Relaxed point defects in La2Ni2Mg (P4/mbm)

Each is one defect in a periodic cell, named by the atoms that it adds and removes. Nearby atoms may have rearranged, and its site needn't be the most stable one. Unless it was free, the lattice is the bulk crystal's, which may come from another functional.

One interstitial H atom (HLa8Mg4Ni8), relaxed in r2SCAN with the lattice free:
21
Lattice="0 0 -7.7992 -7.6104 0 19.498 0 7.6105 -19.498" pbc="T T T"
Mg -0.01 7.585 -23.399
Mg -0.01 7.585 -19.499
Ni -0.925 4.688 -15.563
La -2.507 6.317 -13.65
Ni -0.925 4.688 -11.736
Ni -4.723 6.67 -11.736
La -1.414 2.496 -9.75
La -2.531 6.182 -9.75
Ni -4.723 6.67 -7.764
Mg -3.815 3.78 -7.671
La -1.278 2.472 -5.85
Mg -3.815 3.78 -4.03
H -3.815 3.78 -1.951
La -6.217 5.064 -1.951
Ni -2.908 0.89 0.035
La -6.352 5.088 1.949
Ni -2.908 0.89 3.862
Ni -6.705 2.872 3.862
La -5.1 1.378 5.848
Ni -6.705 2.872 7.834
La -5.124 1.243 9.748
